Relaxed structures: R-3m SnSb2Te4(0001) on R-3c LaAlO3(01-12)

5 cells of SnSb2Te4(0001) on 3 of LaAlO3(01-12), with [10-10] along [2-201]; the film is strained by +4.7% and +0.7% in the plane and −3.5% along its normal. The learned potential PET-MAD placed the film on the substrate, for up to three pairs of terminations. DFT then relaxed up to 6 Å on each side of the interface, with the rest of the substrate held and the rest of the film rigid, and the same atoms of each slab alone.

The interface (30 Al, 30 La, 90 O, 20 Sb, 10 Sn and 40 Te atoms), relaxed in r2SCAN+rVV10:
220
Lattice="5.3394 5.3496 0 -10.6788 5.3496 0 0 0 60.48" pbc="T T F"
O -0.032 0.325 7.41
O -5.372 5.675 7.41
O -0.032 5.675 7.41
La -0.033 2.429 7.683
La -5.372 7.779 7.683
La -0.033 7.779 7.683
O -6.712 3.921 9.193
O -4.068 3.896 9.203
O -1.373 3.921 9.193
O 1.272 3.896 9.203
Al -5.38 5.266 9.203
Al -0.04 5.266 9.203
O -4.068 9.245 9.203
O -6.712 9.271 9.193
Al -5.38 10.616 9.203
O -1.364 1.41 9.446
O 1.316 1.389 9.444
O -4.024 6.739 9.444
O 1.316 6.739 9.444
O -6.704 6.76 9.446
O -1.364 6.76 9.446
Al -2.705 2.71 9.527
Al 2.634 2.71 9.527
Al -2.706 8.059 9.527
La -8.055 5.379 11.143
La -2.716 5.379 11.143
La 2.624 5.379 11.143
O -5.37 5.194 11.174
O -0.031 5.194 11.174
O -5.37 10.543 11.174
La -0.044 2.684 11.268
O -2.698 2.849 11.296
O 2.642 2.849 11.296
La -5.383 8.033 11.268
La -0.044 8.033 11.268
O -2.698 8.198 11.296
O -1.441 1.262 13.016
O 1.229 1.413 13.016
O -6.78 6.612 13.016
O -1.441 6.612 13.016
O -4.111 6.762 13.016
O 1.229 6.762 13.016
Al -2.7 2.675 13.122
Al 2.639 2.675 13.122
Al -5.37 5.35 13.122
Al -0.031 5.35 13.122
Al 5.309 5.35 13.122
Al -2.7 8.024 13.122
O -6.629 3.937 13.228
O -1.29 3.937 13.228
O -3.96 4.087 13.228
O 1.38 4.087 13.228
O -6.629 9.287 13.228
O -3.96 9.437 13.228
O -0.025 0.15 15.012
O -2.695 2.524 15.012
La -0.025 2.675 15.012
La -8.035 5.35 15.012
La -2.695 5.35 15.012
La 2.644 5.35 15.012
O -5.365 5.5 15.012
O -0.025 5.5 15.012
O -8.035 7.874 15.012
O -2.695 7.874 15.012
La -5.365 8.024 15.012
La -0.025 8.024 15.012
O -4.1 3.937 16.795
O 1.239 3.937 16.795
O -6.77 4.087 16.795
O -1.431 4.087 16.795
O 3.909 4.087 16.795
O -4.1 9.287 16.795
Al -2.69 2.675 16.901
Al 2.649 2.675 16.901
Al -5.36 5.35 16.901
Al -0.02 5.35 16.901
Al 5.319 5.35 16.901
Al -2.69 8.024 16.901
O -1.28 1.413 17.007
O -9.289 6.612 17.007
O -3.95 6.612 17.007
O 1.39 6.612 17.007
O -6.619 6.762 17.007
O -1.28 6.762 17.007
La -0.015 2.675 18.791
O -2.685 2.825 18.791
O 2.654 2.825 18.791
O -5.355 5.199 18.791
O -0.015 5.199 18.791
La -8.024 5.35 18.791
La -2.685 5.35 18.791
La 2.654 5.35 18.791
La -5.355 8.024 18.791
La -0.015 8.024 18.791
O -2.685 8.175 18.791
O -5.355 10.549 18.791
O -1.42 1.262 20.574
O 1.249 1.413 20.574
O -6.76 6.612 20.574
O -1.42 6.612 20.574
O -4.09 6.762 20.574
O 1.249 6.762 20.574
Al -0.016 0.008 20.694
Al -2.674 2.669 20.663
Al 2.654 2.677 20.665
Al -5.349 5.35 20.686
Al -0.007 5.351 20.694
Al -2.682 8.03 20.652
O -6.616 3.95 20.769
O -1.269 3.944 20.797
O -3.934 4.088 20.8
O 1.398 4.094 20.807
O -6.618 9.299 20.803
O -3.952 9.449 20.794
O -2.656 2.478 22.514
La -5.333 2.672 22.524
O -8.042 7.863 22.528
O -2.685 7.893 22.489
La -5.341 8.028 22.536
La -0.001 2.678 22.56
La -8.016 5.337 22.648
La -2.662 5.344 22.649
O -5.355 5.485 22.592
O -0.005 5.509 22.627
O -0.009 0.151 22.659
La 2.672 5.322 22.686
Al -2.672 2.643 24.286
O -4.014 3.944 24.32
O -6.691 3.98 24.334
O -1.368 3.974 24.34
Al -8.023 7.998 24.312
Al -2.661 8.025 24.258
O 1.324 3.968 24.376
O -6.68 9.288 24.424
O -4.017 9.28 24.404
Al -5.343 5.338 24.496
O -3.985 6.741 24.499
O -6.655 6.764 24.522
Al 0.002 0.015 24.63
Al -0.016 5.472 24.573
O -1.315 6.838 24.556
O 1.326 6.799 24.601
O -1.313 1.438 24.679
O 1.322 1.428 24.696
La -0.048 2.992 26.148
La -5.279 7.833 26.104
La -5.343 2.901 26.158
O -5.319 5.16 26.318
O -0.091 5.175 26.361
O -5.331 10.227 26.485
Te -0.092 0.311 28.358
Te -2.467 8.035 28.664
Te -3.01 3.617 28.827
Te 1.214 4.642 28.864
Te -6.589 6.854 29
Sb -8.515 5.023 30.265
Sb -0.601 2.789 30.376
Sb 3.451 3.911 30.496
Sb -3.904 6.098 30.534
Sb 0.49 7.219 30.558
Te -5.722 4.277 32.306
Te -1.502 5.481 32.35
Te 2.728 6.532 32.341
Te 1.737 2.195 32.426
Te -4.633 8.516 32.424
Sn -0.095 0.351 34.208
Sn -3.299 3.561 34.208
Sn 0.973 4.631 34.208
Sn -6.503 6.771 34.208
Sn -2.231 7.841 34.208
Te -0.812 2.836 36.023
Te 3.46 3.906 36.023
Te -8.287 4.976 36.023
Te -4.015 6.046 36.023
Te 0.256 7.115 36.023
Sb 1.669 2.115 37.95
Sb -5.806 4.255 37.95
Sb -1.535 5.325 37.95
Sb 2.737 6.395 37.95
Sb -4.738 8.534 37.95
Te -0.117 0.317 39.543
Te -3.321 3.527 39.543
Te 0.951 4.597 39.543
Te -6.525 6.737 39.543
Te -2.253 7.807 39.543
Te -0.778 2.874 42.477
Te 3.494 3.944 42.477
Te -8.253 5.014 42.477
Te -3.982 6.083 42.477
Te 0.29 7.153 42.477
Sb 1.7 2.153 44.073
Sb -5.776 4.293 44.073
Sb -1.504 5.363 44.073
Sb 2.767 6.433 44.073
Sb -4.708 8.573 44.073
Te -0.085 0.355 45.998
Te -3.289 3.565 45.998
Te 0.983 4.635 45.998
Te -6.492 6.775 45.998
Te -2.221 7.845 45.998
Sn -0.807 2.848 47.817
Sn 3.464 3.918 47.817
Sn -8.282 4.988 47.817
Sn -4.011 6.058 47.817
Sn 0.261 7.128 47.817
Te 1.655 2.099 49.627
Te -5.82 4.239 49.627
Te -1.548 5.309 49.627
Te 2.723 6.379 49.627
Te -4.752 8.518 49.627
Sb -0.151 0.288 51.573
Sb -3.355 3.497 51.573
Sb 0.917 4.567 51.573
Sb -6.558 6.707 51.573
Sb -2.287 7.777 51.573
Te -0.88 2.757 53.176
Te 3.392 3.827 53.176
Te -8.355 4.897 53.176
Te -4.083 5.967 53.176
Te 0.188 7.037 53.176

The strained slab of R-3m SnSb2Te4(0001) alone (20 Sb, 10 Sn and 40 Te atoms), relaxed in r2SCAN+rVV10:
70
Lattice="5.3394 5.3496 0 -10.6788 5.3496 0 0 0 38.4" pbc="T T F"
Te 0.015 0.41 7.024
Te -3.188 3.619 7.023
Te 1.083 4.689 7.023
Te -6.392 6.829 7.024
Te -2.12 7.899 7.023
Sb -0.723 2.891 8.622
Sb 3.549 3.961 8.622
Sb -8.198 5.03 8.623
Sb -3.926 6.101 8.622
Sb 0.344 7.171 8.623
Te 1.744 2.135 10.55
Te -5.732 4.275 10.55
Te -1.46 5.345 10.55
Te 2.812 6.415 10.55
Te -4.663 8.555 10.55
Sn -0.074 0.317 12.392
Sn -3.277 3.527 12.392
Sn 0.994 4.596 12.392
Sn -6.481 6.736 12.392
Sn -2.209 7.806 12.392
Te -0.79 2.801 14.207
Te 3.482 3.871 14.207
Te -8.265 4.941 14.207
Te -3.994 6.011 14.207
Te 0.278 7.081 14.207
Sb 1.691 2.08 16.134
Sb -5.784 4.22 16.134
Sb -1.513 5.29 16.134
Sb 2.759 6.36 16.134
Sb -4.716 8.5 16.134
Te -0.096 0.283 17.727
Te -3.299 3.493 17.727
Te 0.972 4.562 17.727
Te -6.503 6.702 17.727
Te -2.231 7.772 17.727
Te -0.756 2.839 20.661
Te 3.515 3.909 20.661
Te -8.231 4.979 20.661
Te -3.96 6.049 20.661
Te 0.312 7.119 20.661
Sb 1.721 2.119 22.258
Sb -5.754 4.259 22.258
Sb -1.483 5.328 22.258
Sb 2.789 6.398 22.258
Sb -4.686 8.538 22.258
Te -0.064 0.321 24.183
Te -3.267 3.531 24.183
Te 1.004 4.601 24.183
Te -6.471 6.74 24.183
Te -2.199 7.81 24.183
Sn -0.786 2.813 26.002
Sn 3.486 3.883 26.002
Sn -8.261 4.953 26.002
Sn -3.989 6.023 26.002
Sn 0.282 7.093 26.002
Te 1.677 2.064 27.812
Te -5.798 4.204 27.812
Te -1.527 5.274 27.812
Te 2.745 6.344 27.812
Te -4.73 8.484 27.812
Sb -0.129 0.253 29.758
Sb -3.333 3.463 29.758
Sb 0.938 4.533 29.758
Sb -6.537 6.673 29.758
Sb -2.265 7.742 29.758
Te -0.858 2.722 31.361
Te 3.413 3.792 31.361
Te -8.333 4.862 31.361
Te -4.062 5.932 31.361
Te 0.21 7.002 31.361
